Relaxed point defects in CaSn2O5 (Cmcm)

Each is one defect in a periodic cell, named by the atoms that it adds and removes. Nearby atoms may have rearranged, and its site needn't be the most stable one. Unless it was free, the lattice is the bulk crystal's, which may come from another functional.

One interstitial O atom (Ca10O51Sn20, charge -1, atomic moments summing to 0.9 μB), loosely relaxed in r2SCAN:
81
Lattice="0 0 -10.7317 0 10.7701 0 9.8646 5.3851 0" pbc="T T T"
O 3.954 3.07 -10.17
O 0.093 3.316 -10.182
O 1.931 8.703 -10.214
O 5.962 8.704 -10.216
O 7.797 14.085 -10.185
Sn 3.946 9.3 -10.078
Sn 7.97 9.37 -10.105
Sn 9.785 14.754 -10.105
Sn 2.095 4.113 -9.937
Sn 5.8 4.119 -9.93
O 0.106 0.513 -9.593
O 1.386 5.975 -9.613
O 6.507 5.979 -9.611
O 3.948 11.213 -9.579
O 7.784 11.284 -9.594
O 3.944 5.014 -9.207
Ca 1.94 7.449 -8.092
Ca 5.952 7.451 -8.09
Ca 9.86 7.47 -8.092
O 3.947 8.6 -8.07
O 7.907 8.688 -8.072
Ca 3.946 12.818 -8.069
Ca 7.893 12.856 -8.091
O 9.849 14.071 -8.073
O 1.961 3.249 -8.018
O 5.93 3.254 -8.013
O 9.853 5.918 -6.556
O 7.913 11.305 -6.555
O 1.971 5.893 -6.549
O 5.929 5.895 -6.548
O 3.954 11.259 -6.544
Sn 3.948 9.323 -6.064
Sn 0 9.366 -6.073
Sn 7.896 9.368 -6.073
Sn 1.982 3.957 -6.044
Sn 5.913 3.96 -6.04
O 1.972 8.681 -5.963
O 5.923 8.682 -5.962
O 3.947 3.302 -5.932
O 9.862 8.704 -5.938
O 7.897 14.091 -5.936
O 1.984 2.088 -4.826
O 0.004 7.478 -4.822
O 3.947 7.451 -4.817
O 7.893 7.479 -4.823
O 5.912 12.859 -4.823
Sn 0.013 1.449 -4.709
Sn 1.962 6.809 -4.71
Sn 5.934 6.812 -4.709
Sn 3.948 12.175 -4.698
Sn 7.883 12.22 -4.708
O 1.962 4.881 -4.198
O 5.925 4.884 -4.196
O 3.942 10.227 -4.212
O 0.037 10.279 -4.231
O 7.852 10.279 -4.231
O 0.026 2.156 -2.736
O 1.954 7.496 -2.69
O 5.942 7.497 -2.69
Ca 3.948 8.636 -2.694
Ca 7.917 8.718 -2.716
O 3.947 12.862 -2.732
O 7.873 12.928 -2.737
Ca 9.847 14.105 -2.714
Ca 2.01 3.338 -2.641
Ca 5.889 3.338 -2.638
O 3.941 10.199 -1.203
O 8.042 10.301 -1.211
O 9.726 15.689 -1.21
O 2.215 4.907 -1.097
O 5.684 4.907 -1.093
Sn 0.056 1.458 -0.694
O 2.004 2.024 -0.668
Sn 1.9 6.838 -0.67
Sn 5.994 6.84 -0.67
Sn 3.948 12.127 -0.714
Sn 7.841 12.224 -0.697
O 5.893 12.781 -0.681
O 7.968 7.553 -0.649
O 9.791 12.94 -0.648
O 3.947 7.441 -0.49

One interstitial Sn atom (Ca10O50Sn21, charge +4), loosely relaxed in r2SCAN:
81
Lattice="0 0 -10.7317 0 10.7701 0 9.8646 5.3851 0" pbc="T T T"
O 3.947 3.25 -10.177
O 0.034 3.325 -10.189
O 7.861 14.096 -10.189
Sn 1.997 3.888 -10.094
Sn 5.898 3.888 -10.095
O 1.954 8.644 -10.08
O 5.94 8.645 -10.081
Sn 3.947 9.273 -10.075
Sn 7.95 9.409 -10.074
Sn 9.81 14.794 -10.073
O 9.781 5.947 -9.577
O 7.969 11.332 -9.577
O 3.945 11.181 -9.547
O 2.427 5.839 -9.426
O 5.466 5.841 -9.427
Ca 0.106 2.102 -8.053
O 2.067 3.331 -8.051
O 5.828 3.336 -8.052
Sn 3.945 5.964 -8.055
Ca 1.549 7.511 -8.053
Ca 6.346 7.514 -8.054
O 8.077 8.787 -8.053
Ca 3.948 12.744 -8.053
Ca 7.787 12.873 -8.052
O 9.683 14.171 -8.052
O 3.947 8.09 -8.05
O 2.43 5.839 -6.676
O 5.463 5.84 -6.678
O 3.951 11.183 -6.555
O 9.793 5.947 -6.526
O 7.973 11.332 -6.526
Sn 1.995 3.885 -6.009
Sn 5.9 3.886 -6.01
O 1.954 8.642 -6.024
O 5.94 8.642 -6.024
Sn 3.947 9.275 -6.029
Sn 7.95 9.408 -6.032
Sn 9.81 14.793 -6.031
O 0.032 3.324 -5.915
O 3.947 3.251 -5.927
O 7.862 14.095 -5.916
O 0.019 7.472 -4.877
O 7.873 7.472 -4.877
O 1.985 2.085 -4.782
O 3.946 7.485 -4.79
O 5.909 12.855 -4.782
Sn 0 1.437 -4.671
Sn 1.978 6.88 -4.675
Sn 5.914 6.881 -4.674
Sn 3.947 12.146 -4.668
Sn 7.893 12.209 -4.671
O 1.889 4.948 -4.293
O 6.004 4.95 -4.294
O 3.944 10.221 -4.212
O 0.037 10.273 -4.195
O 7.849 10.273 -4.197
Ca 1.972 3.376 -2.686
Ca 5.923 3.377 -2.686
O 1.973 7.511 -2.685
O 5.921 7.512 -2.685
O 9.862 7.537 -2.686
Ca 3.947 8.71 -2.686
Ca 7.897 8.718 -2.687
O 3.947 12.905 -2.685
O 7.896 12.922 -2.686
Ca 9.863 14.101 -2.686
O 3.95 10.221 -1.16
O 0.047 10.273 -1.177
O 7.854 10.274 -1.178
O 1.89 4.949 -1.081
O 6.008 4.949 -1.081
Sn -0.001 1.438 -0.701
Sn 1.979 6.879 -0.694
Sn 5.912 6.88 -0.694
Sn 3.946 12.146 -0.703
Sn 7.893 12.209 -0.701
O 1.984 2.085 -0.588
O 3.946 7.485 -0.582
O 5.909 12.856 -0.589
O 0.02 7.471 -0.496
O 7.873 7.473 -0.496

One interstitial Sn atom (Ca10O50Sn21, charge +2), relaxed in r2SCAN:
81
Lattice="0 0 -10.7317 0 10.7701 0 9.8646 5.3851 0" pbc="T T T"
O 3.947 3.314 -10.186
O 9.863 8.695 -10.187
O 7.897 14.081 -10.188
Sn 1.946 3.919 -10.123
Sn 5.949 3.921 -10.123
O 1.96 8.688 -10.136
O 5.934 8.689 -10.138
Sn 7.909 9.383 -10.071
Sn 9.849 14.771 -10.072
Sn 3.947 9.32 -10.046
O 9.815 5.928 -9.575
O 3.946 11.256 -9.561
O 7.934 11.312 -9.577
O 2.168 5.885 -9.526
O 5.721 5.886 -9.528
Ca 0.039 2.097 -8.052
O 5.885 3.33 -8.054
Sn 3.946 5.406 -8.054
Ca 1.785 7.57 -8.051
Ca 6.107 7.569 -8.052
O 3.947 8.478 -8.052
O 7.983 8.735 -8.052
Ca 3.946 12.803 -8.052
Ca 7.852 12.866 -8.052
O 9.775 14.12 -8.053
O 2.005 3.323 -8.049
O 2.167 5.886 -6.577
O 5.731 5.886 -6.576
O 9.819 5.928 -6.528
O 3.954 11.256 -6.542
O 7.939 11.312 -6.528
Sn 3.948 9.32 -6.058
Sn 1.945 3.919 -5.981
Sn 5.95 3.922 -5.98
O 1.96 8.69 -5.967
O 5.934 8.688 -5.967
Sn 7.909 9.385 -6.032
Sn 9.849 14.77 -6.034
O 3.948 3.313 -5.916
O 9.861 8.694 -5.916
O 7.896 14.081 -5.919
O 1.973 2.083 -4.797
O 0.016 7.471 -4.835
O 3.946 7.481 -4.808
O 7.877 7.473 -4.829
O 5.922 12.856 -4.794
Sn 1.98 6.839 -4.685
Sn 5.914 6.844 -4.685
Sn 9.85 6.812 -4.675
Sn 3.948 12.17 -4.68
Sn 7.908 12.197 -4.675
O 1.894 4.909 -4.212
O 5.996 4.912 -4.211
O 3.944 10.241 -4.215
O 0.019 10.267 -4.192
O 7.869 10.268 -4.191
Ca 1.972 3.324 -2.686
Ca 5.924 3.326 -2.686
O 1.982 7.505 -2.687
O 5.911 7.51 -2.686
O 9.86 7.516 -2.686
Ca 0.01 8.698 -2.687
Ca 3.946 8.707 -2.687
Ca 7.887 8.7 -2.686
O 3.948 12.889 -2.685
O 7.9 12.903 -2.686
O 1.897 4.91 -1.16
O 6.001 4.912 -1.16
O 3.948 10.239 -1.157
O 0.028 10.266 -1.182
O 7.876 10.268 -1.18
Sn 1.98 6.841 -0.687
Sn 5.913 6.844 -0.688
Sn 9.85 6.81 -0.696
Sn 3.947 12.167 -0.692
Sn 7.908 12.198 -0.696
O 1.973 2.084 -0.576
O 3.946 7.481 -0.566
O 5.92 12.856 -0.577
O 0.017 7.471 -0.539
O 7.878 7.471 -0.541

One interstitial Sn atom (Ca10O50Sn21, charge +3, atomic moments summing to 0.8 μB), loosely relaxed in r2SCAN:
81
Lattice="0 0 -10.7317 0 10.7701 0 9.8646 5.3851 0" pbc="T T T"
O 0.023 3.326 -10.197
O 3.947 3.259 -10.183
O 7.871 14.097 -10.199
Sn 1.988 3.906 -10.093
Sn 5.907 3.906 -10.095
O 1.95 8.67 -10.087
O 5.943 8.671 -10.088
Sn 3.946 9.268 -10.059
Sn 7.94 9.409 -10.076
Sn 9.819 14.795 -10.076
O 9.759 5.949 -9.58
O 7.99 11.333 -9.58
O 2.31 5.879 -9.478
O 5.583 5.879 -9.479
O 3.944 11.187 -9.536
Ca 0.079 2.103 -8.052
O 2.026 3.312 -8.051
O 5.868 3.318 -8.053
Sn 3.947 5.813 -8.052
Ca 1.589 7.528 -8.052
Ca 6.305 7.53 -8.053
O 3.947 8.066 -8.052
O 8.062 8.792 -8.052
Ca 3.948 12.778 -8.051
Ca 7.814 12.873 -8.052
O 9.697 14.177 -8.053
O 2.31 5.879 -6.625
O 5.588 5.88 -6.626
O 3.953 11.187 -6.566
O 9.769 5.949 -6.523
O 7.996 11.334 -6.524
Sn 1.988 3.905 -6.01
Sn 5.907 3.906 -6.011
O 1.95 8.671 -6.016
O 5.943 8.67 -6.016
Sn 3.946 9.267 -6.045
Sn 7.94 9.41 -6.028
Sn 9.819 14.795 -6.028
O 0.024 3.327 -5.906
O 3.948 3.259 -5.922
O 7.871 14.097 -5.908
O 0.022 7.481 -4.853
O 7.872 7.482 -4.853
O 1.982 2.079 -4.796
O 3.947 7.482 -4.798
O 5.912 12.849 -4.796
Sn 9.858 6.831 -4.672
Sn 1.977 6.854 -4.683
Sn 5.916 6.856 -4.683
Sn 3.947 12.143 -4.682
Sn 7.9 12.216 -4.672
O 1.901 4.922 -4.257
O 5.992 4.924 -4.258
O 3.942 10.217 -4.222
O 0.045 10.282 -4.192
O 7.841 10.282 -4.193
Ca 1.983 3.348 -2.685
Ca 5.912 3.348 -2.687
O 1.977 7.503 -2.686
O 5.915 7.506 -2.686
O 9.859 7.542 -2.686
Ca 0.009 8.717 -2.686
Ca 3.946 8.705 -2.686
Ca 7.886 8.718 -2.687
O 3.946 12.876 -2.685
O 7.899 12.925 -2.686
O 3.95 10.216 -1.15
O 0.054 10.282 -1.18
O 7.848 10.282 -1.18
O 1.901 4.923 -1.113
O 5.995 4.923 -1.115
Sn 9.857 6.83 -0.7
Sn 1.977 6.855 -0.688
Sn 5.915 6.856 -0.69
Sn 3.946 12.141 -0.688
Sn 7.9 12.216 -0.7
O 1.981 2.078 -0.575
O 3.946 7.483 -0.575
O 5.911 12.848 -0.577
O 0.022 7.481 -0.519
O 7.872 7.482 -0.521

O in place of one Ca atom (Ca9O51Sn20, charge +2), loosely relaxed in r2SCAN:
80
Lattice="0 0 -10.7317 0 10.7701 0 9.8646 5.3851 0" pbc="T T T"
O 0.002 3.358 -10.31
O 3.933 3.291 -10.177
O 5.936 8.676 -10.186
O 1.978 8.686 -10.126
O 7.887 14.082 -10.129
Sn 1.955 3.957 -10.021
Sn 5.894 3.957 -10.048
Sn 0.001 9.169 -10.022
Sn 3.971 9.332 -10.048
Sn 7.916 9.35 -10.019
O 1.88 5.906 -9.597
O 5.866 5.89 -9.564
O 4.01 11.267 -9.565
O 7.985 11.299 -9.594
O 0.018 0.59 -9.184
O 1.971 3.3 -8.052
O 5.877 3.268 -8.051
Ca 2.06 7.417 -8.051
Ca 5.971 7.458 -8.051
O 3.987 8.645 -8.051
O 7.897 8.696 -8.051
Ca 3.899 12.835 -8.055
Ca 7.802 12.811 -8.05
O 9.858 6.705 -8.039
O 0 8.593 -8.05
O 0.032 0.588 -6.91
O 1.879 5.905 -6.506
O 5.865 5.888 -6.54
O 4.001 11.268 -6.539
O 7.988 11.299 -6.509
Sn 1.953 3.956 -6.081
Sn 5.893 3.957 -6.055
Sn 0.001 9.167 -6.077
Sn 3.971 9.334 -6.055
Sn 7.917 9.35 -6.084
O 1.978 8.688 -5.974
O 7.887 14.083 -5.973
O 3.932 3.289 -5.921
O 5.936 8.676 -5.922
O 0.002 3.353 -5.795
O 1.982 2.055 -4.837
O 7.887 7.437 -4.844
O 3.933 7.473 -4.807
O 5.934 12.861 -4.808
Sn 0.001 1.608 -4.685
Sn 1.976 6.801 -4.659
Sn 5.907 6.805 -4.698
O 0.001 7.52 -4.749
Sn 3.963 12.186 -4.697
Sn 7.89 12.189 -4.66
O 0.004 10.404 -4.495
O 2.032 4.867 -4.202
O 5.96 4.871 -4.211
O 3.905 10.253 -4.211
O 7.832 10.255 -4.205
O 0.002 2.141 -2.685
Ca 2.032 3.313 -2.685
Ca 5.909 3.313 -2.685
O 5.916 7.481 -2.686
O 1.924 7.57 -2.685
Ca 3.961 8.693 -2.686
Ca 7.843 8.705 -2.687
Ca 0.002 8.913 -2.684
O 3.959 12.863 -2.686
O 7.94 12.956 -2.685
O 2.037 4.868 -1.168
O 5.961 4.872 -1.16
O 3.891 10.252 -1.161
O 7.838 10.256 -1.165
O 0.006 10.408 -0.868
Sn 0.003 1.613 -0.684
Sn 1.976 6.802 -0.712
Sn 5.907 6.806 -0.675
Sn 3.964 12.185 -0.675
Sn 7.889 12.191 -0.71
O 0.001 7.522 -0.619
O 3.932 7.473 -0.566
O 5.934 12.861 -0.564
O 1.985 2.057 -0.532
O 7.888 7.44 -0.53

O in place of one Ca atom (Ca9O51Sn20, charge -2), loosely relaxed in r2SCAN:
80
Lattice="0 0 -10.7317 0 10.7701 0 9.8646 5.3851 0" pbc="T T T"
O 0.067 3.44 -10.642
O 5.955 8.652 -10.206
Sn 7.973 9.295 -10.223
O 3.976 3.261 -10.147
O 1.995 8.685 -10.138
O 7.913 14.05 -10.15
Sn 1.966 3.923 -10.047
Sn 5.931 3.928 -10.037
Sn 3.99 9.307 -10.042
Sn 0.02 9.415 -10.017
O 1.858 5.879 -9.58
O 5.822 5.863 -9.556
O 4.067 11.239 -9.553
O 8.038 11.219 -9.62
O 0.014 0.566 -9.545
O 8.253 8.129 -8.556
O 2.017 3.332 -8.077
Ca 1.988 7.443 -8.059
O 9.861 13.997 -8.051
Ca 6.063 7.43 -8.045
O 4.012 8.594 -8.037
Ca 3.876 12.816 -8.047
Ca 7.912 12.759 -8.047
O 5.93 13.979 -8.04
O 7.456 9.191 -7.812
O 0 0.548 -6.597
O 1.906 5.882 -6.541
O 5.862 5.882 -6.524
O 4.084 11.249 -6.529
O 7.958 11.318 -6.411
Sn 1.918 3.92 -6.107
Sn 0.007 9.413 -6.081
Sn 5.912 3.943 -6.047
O 1.974 8.678 -5.973
Sn 3.945 9.317 -6.036
O 3.947 3.287 -5.95
O 7.894 14.089 -5.924
O 5.888 8.682 -5.755
O 9.834 8.76 -5.752
Sn 7.903 9.379 -5.841
Sn 0.011 1.429 -4.784
O 2 2.072 -4.843
O 3.904 7.426 -4.785
O 7.868 7.446 -4.76
O 0.019 7.493 -4.77
O 5.921 12.859 -4.769
Sn 1.953 6.769 -4.696
Sn 5.89 6.793 -4.675
Sn 3.949 12.184 -4.698
Sn 7.91 12.256 -4.635
O 2.013 4.836 -4.225
O 5.914 4.857 -4.192
O 0.017 10.27 -4.209
O 3.822 10.252 -4.195
O 7.831 10.326 -4.054
O 0.038 2.074 -2.72
Ca 1.971 3.285 -2.678
Ca 5.899 3.303 -2.668
O 1.982 7.472 -2.679
O 5.892 7.475 -2.678
Ca 7.926 8.616 -2.678
Ca 0.049 8.723 -2.685
Ca 3.94 8.676 -2.686
O 3.959 12.856 -2.686
O 7.91 12.961 -2.665
O 7.746 10.288 -1.263
O 5.987 4.85 -1.15
O 2.244 4.862 -1.167
O 3.949 10.229 -1.159
O 0.053 10.255 -1.168
Sn 1.981 6.779 -0.677
Sn 5.92 6.784 -0.668
O 7.889 7.405 -0.665
Sn 3.983 12.162 -0.665
Sn 7.929 12.198 -0.684
Sn 0.045 1.424 -0.645
O 2.048 2.03 -0.568
O 0.026 7.469 -0.6
O 3.947 7.453 -0.559
O 5.949 12.833 -0.57

O in place of one Ca atom (Ca9O51Sn20, charge -4), loosely relaxed in r2SCAN:
80
Lattice="0 0 -10.7317 0 10.7701 0 9.8646 5.3851 0" pbc="T T T"
O 4.019 3.29 -10.311
O 0.058 3.398 -10.158
O 1.967 8.722 -10.217
O 5.896 8.697 -10.157
Sn 2.004 4.057 -10.114
Sn 3.949 9.346 -10.059
O 7.868 14.074 -10.104
Sn 5.907 3.935 -10.029
Sn 7.957 9.311 -10
Sn 9.837 14.781 -10.042
O 1.571 6.011 -9.743
O 4.055 11.272 -9.563
O 7.918 11.275 -9.601
O 0.167 0.504 -9.47
O 5.735 5.871 -9.55
O 2.588 4.041 -8.221
Ca 1.993 7.384 -8.116
O 3.959 8.597 -8.072
Ca 7.813 12.786 -8.062
O 9.851 13.87 -8.107
Ca 3.622 2.023 -8.02
O 5.82 3.186 -8.045
Ca 6.003 7.424 -8.042
O 7.819 8.745 -8.022
O 1.595 2.039 -6.901
O 9.199 5.648 -6.865
O 5.695 5.832 -6.549
O 1.646 5.95 -6.537
O 4.102 11.227 -6.519
O 7.89 11.258 -6.512
Sn 1.91 3.966 -6.265
Sn 9.766 14.657 -6.156
Sn 5.824 3.891 -6.054
O 1.955 8.655 -6.008
Sn 3.93 9.303 -6.047
Sn 7.875 9.314 -6.037
O 5.878 8.629 -5.943
O 7.795 13.97 -5.949
O 3.888 3.242 -5.847
O 9.82 8.919 -5.61
Sn 0.219 1.431 -5.499
O 7.901 7.428 -4.905
O 3.915 7.419 -4.789
O 9.804 12.873 -4.782
Sn 1.915 6.776 -4.718
Sn 5.946 6.777 -4.732
Sn 3.857 12.157 -4.67
Sn 7.819 12.164 -4.682
O 5.855 12.818 -4.739
O 0.166 10.378 -4.47
O 1.917 1.791 -4.367
O 2.134 4.837 -4.299
O 6.019 4.846 -4.218
O 3.912 10.2 -4.198
O 7.658 10.244 -4.17
Ca 9.817 14.307 -2.801
Ca 1.901 3.269 -2.699
Ca 5.891 3.307 -2.669
O 5.936 7.455 -2.685
O 1.91 7.59 -2.741
Ca 7.969 8.598 -2.722
Ca 3.974 8.658 -2.695
O 7.895 12.923 -2.715
O 3.975 12.878 -2.638
O 9.849 7.669 -2.289
O 2.209 4.943 -1.241
O 7.906 10.208 -1.178
O 3.918 10.251 -1.179
O 6.053 4.879 -1.146
O 9.744 15.7 -1.14
Sn 1.904 6.877 -0.776
Sn 3.971 12.201 -0.674
Sn 7.918 12.155 -0.719
O 9.808 12.958 -0.699
Sn 5.915 6.809 -0.645
O 3.923 7.459 -0.595
O 5.979 12.801 -0.609
Sn 0.036 1.485 -0.482
O 2.046 2.106 -0.458
O 7.845 7.444 -0.385

O in place of one Ca atom (Ca9O51Sn20, charge +1, atomic moments summing to 0.9 μB), loosely relaxed in r2SCAN:
80
Lattice="0 0 -10.7317 0 10.7701 0 9.8646 5.3851 0" pbc="T T T"
O 0.003 3.34 -10.289
O 3.937 3.292 -10.199
O 5.931 8.677 -10.201
Sn 5.895 3.966 -10.053
O 1.976 8.7 -10.128
Sn 3.97 9.346 -10.053
O 7.889 14.087 -10.128
Sn 1.952 3.966 -10.007
Sn 0.001 9.175 -10.016
Sn 7.918 9.348 -10.005
O 1.859 5.922 -9.594
O 5.859 5.895 -9.56
O 4.006 11.276 -9.56
O 7.994 11.306 -9.596
O 0.02 0.56 -9.208
O 2.002 3.338 -8.051
O 5.872 3.268 -8.052
O 9.85 6.677 -8.051
Ca 2.066 7.426 -8.051
Ca 5.983 7.465 -8.05
O 0 8.582 -8.05
O 3.996 8.653 -8.051
Ca 3.884 12.848 -8.051
Ca 7.798 12.812 -8.052
O 7.867 8.722 -8.049
O 0.028 0.562 -6.902
O 1.872 5.922 -6.508
O 5.871 5.893 -6.539
O 4.009 11.276 -6.542
O 8.002 11.308 -6.51
Sn 1.95 3.967 -6.095
Sn 5.894 3.961 -6.052
Sn 0.002 9.17 -6.084
Sn 7.918 9.354 -6.095
O 1.977 8.699 -5.972
Sn 3.971 9.345 -6.049
O 7.89 14.085 -5.973
O 3.935 3.292 -5.904
O 5.932 8.677 -5.902
O 0.001 3.339 -5.813
O 1.98 2.05 -4.835
O 7.891 7.433 -4.836
O 3.931 7.469 -4.801
O 5.938 12.854 -4.803
Sn 0.003 1.61 -4.695
Sn 1.976 6.793 -4.662
Sn 5.911 6.802 -4.697
O 0 7.53 -4.749
Sn 3.96 12.183 -4.7
Sn 7.889 12.176 -4.663
O 0 10.405 -4.494
O 2.015 4.858 -4.208
O 5.961 4.868 -4.206
O 7.845 10.242 -4.209
O 3.897 10.252 -4.203
O 0.002 2.135 -2.684
Ca 2.026 3.313 -2.684
Ca 5.911 3.305 -2.687
O 5.914 7.482 -2.684
O 1.919 7.565 -2.685
Ca 3.957 8.692 -2.685
Ca 7.847 8.699 -2.683
Ca 0.003 8.918 -2.685
O 3.956 12.863 -2.685
O 7.949 12.948 -2.687
O 2.027 4.86 -1.16
O 5.971 4.866 -1.168
O 7.852 10.244 -1.157
O 3.901 10.252 -1.167
O 0.003 10.404 -0.879
Sn 0.002 1.608 -0.671
Sn 1.976 6.795 -0.707
Sn 5.911 6.799 -0.671
Sn 3.959 12.183 -0.671
Sn 7.89 12.182 -0.709
O 0 7.532 -0.62
O 3.931 7.47 -0.57
O 5.938 12.855 -0.57
O 1.979 2.05 -0.534
O 7.891 7.432 -0.533

O in place of one Ca atom (Ca9O51Sn20, charge -3, atomic moments summing to 0.9 μB), loosely relaxed in r2SCAN:
80
Lattice="0 0 -10.7317 0 10.7701 0 9.8646 5.3851 0" pbc="T T T"
O 0.004 3.425 -10.332
O 3.968 3.306 -10.245
O 1.963 8.734 -10.212
O 5.891 8.693 -10.161
Sn 1.953 4.013 -10.138
Sn 3.948 9.355 -10.07
O 7.86 14.087 -10.125
Sn 5.888 3.947 -10.044
Sn 7.925 9.323 -10.025
Sn 9.831 14.808 -10.043
O 1.855 5.976 -9.669
O 5.771 5.88 -9.558
O 4.022 11.282 -9.573
O 7.95 11.285 -9.594
O 0.145 0.553 -9.525
O 2.144 3.627 -8.204
Ca 1.973 7.464 -8.105
O 3.959 8.631 -8.069
Ca 7.808 12.815 -8.07
O 9.831 13.926 -8.104
O 5.813 3.216 -8.043
Ca 5.988 7.433 -8.049
O 7.809 8.754 -8.047
Ca 3.709 12.786 -8.01
O 9.264 5.724 -6.793
O 1.75 1.854 -6.56
O 1.887 5.934 -6.57
O 5.732 5.852 -6.541
O 4.246 11.238 -6.513
O 7.95 11.281 -6.529
Sn 1.907 3.959 -6.207
Sn 3.947 9.319 -6.055
Sn 7.872 9.336 -6.078
Sn 9.781 14.697 -6.147
Sn 5.852 3.917 -6.047
O 1.956 8.693 -6.004
O 7.82 13.994 -5.951
O 3.896 3.271 -5.851
O 5.896 8.629 -5.933
O 9.821 8.858 -5.721
Sn 0.049 1.416 -5.238
O 7.898 7.446 -4.859
O 3.921 7.442 -4.791
O 9.842 12.861 -4.817
Sn 1.946 6.784 -4.725
Sn 5.932 6.79 -4.717
Sn 3.928 12.161 -4.675
Sn 7.859 12.174 -4.691
O 5.896 12.843 -4.747
O 1.944 1.795 -4.417
O 0.114 10.337 -4.384
O 2.023 4.832 -4.283
O 6.011 4.859 -4.211
O 3.873 10.214 -4.21
O 7.694 10.248 -4.206
Ca 9.847 14.227 -2.766
Ca 1.899 3.27 -2.698
Ca 5.92 3.309 -2.676
O 5.927 7.474 -2.7
O 1.932 7.557 -2.731
Ca 7.946 8.636 -2.706
Ca 3.964 8.676 -2.697
O 3.98 12.895 -2.663
O 7.916 12.91 -2.707
O 9.834 7.572 -2.463
O 2.089 4.933 -1.257
O 5.972 4.881 -1.162
O 7.803 10.241 -1.182
O 3.924 10.269 -1.185
O 9.725 15.676 -1.161
Sn 5.904 6.813 -0.663
Sn 1.934 6.862 -0.74
Sn 3.956 12.215 -0.682
Sn 7.906 12.175 -0.702
Sn 0.005 1.478 -0.581
O 3.929 7.479 -0.61
O 5.952 12.835 -0.59
O 9.834 12.914 -0.633
O 2.022 2.107 -0.54
O 7.832 7.454 -0.459

O in place of one Sn atom (Ca10O51Sn19, charge +2, atomic moments summing to 1.7 μB), loosely relaxed in r2SCAN:
80
Lattice="0 0 -10.7317 0 10.7701 0 9.8646 5.3851 0" pbc="T T T"
O 3.92 3.274 -10.221
O 1.99 8.665 -10.17
O 5.941 8.66 -10.221
O 7.87 14.053 -10.17
Sn 1.969 3.955 -10.06
Sn 5.902 3.965 -10.072
Sn 3.957 9.348 -10.073
Sn 7.892 9.346 -10.061
O 9.861 8.625 -10.013
Sn 9.863 14.617 -9.995
O 2.055 5.88 -9.593
O 6.015 5.897 -9.573
O 3.841 11.279 -9.573
O 7.8 11.269 -9.59
O 9.862 5.751 -9.251
O 1.987 3.318 -8.057
Ca 2.086 7.438 -8.091
O 7.87 8.707 -8.058
Ca 7.77 12.827 -8.089
O 9.862 13.813 -8.077
O 5.854 3.302 -8.041
Ca 5.954 7.46 -8.044
O 4.002 8.686 -8.042
Ca 3.902 12.841 -8.043
Ca 9.859 7.55 -7.832
O 0.05 0.271 -6.67
O 5.744 5.91 -6.52
O 1.928 6.016 -6.493
O 4.14 11.293 -6.519
O 7.942 11.404 -6.492
Sn 9.863 14.516 -6.166
Sn 1.928 4.082 -6.081
Sn 3.953 9.369 -6.05
Sn 7.929 9.469 -6.083
Sn 5.905 3.985 -6.049
O 9.86 8.931 -6.012
O 3.906 3.348 -5.929
O 1.974 8.719 -5.926
O 5.952 8.733 -5.928
O 7.887 14.115 -5.927
O 2.145 2.222 -4.987
O 7.717 7.608 -4.982
O 3.937 7.519 -4.778
O 5.926 12.906 -4.778
Sn 5.835 6.777 -4.668
Sn 4.027 12.161 -4.669
O 9.862 12.999 -4.713
Sn 1.984 6.849 -4.636
Sn 7.878 12.237 -4.635
O 2.02 4.917 -4.182
O 6.009 4.863 -4.195
O 3.826 10.25 -4.198
O 7.83 10.303 -4.184
O 9.858 6.524 -4.139
O 9.843 15.953 -4.105
O 9.863 7.116 -2.898
Ca 1.91 3.269 -2.759
Ca 7.954 8.656 -2.759
Ca 5.876 3.312 -2.662
O 5.967 7.496 -2.689
O 1.956 7.556 -2.666
Ca 3.987 8.699 -2.664
O 3.896 12.879 -2.69
O 7.907 12.941 -2.664
Ca 0 8.767 -2.588
O 1.838 4.833 -1.189
O 5.868 4.882 -1.175
O 8.03 10.219 -1.19
O 3.999 10.267 -1.175
O 0.001 10.295 -1.016
Sn 1.984 6.78 -0.698
Sn 5.939 6.808 -0.683
Sn 3.922 12.193 -0.682
Sn 7.877 12.166 -0.696
O 1.882 2.067 -0.614
O 3.955 7.451 -0.584
O 7.981 7.45 -0.616
O 5.906 12.836 -0.583
O 9.862 12.844 -0.561
Sn -0.001 1.355 -0.278
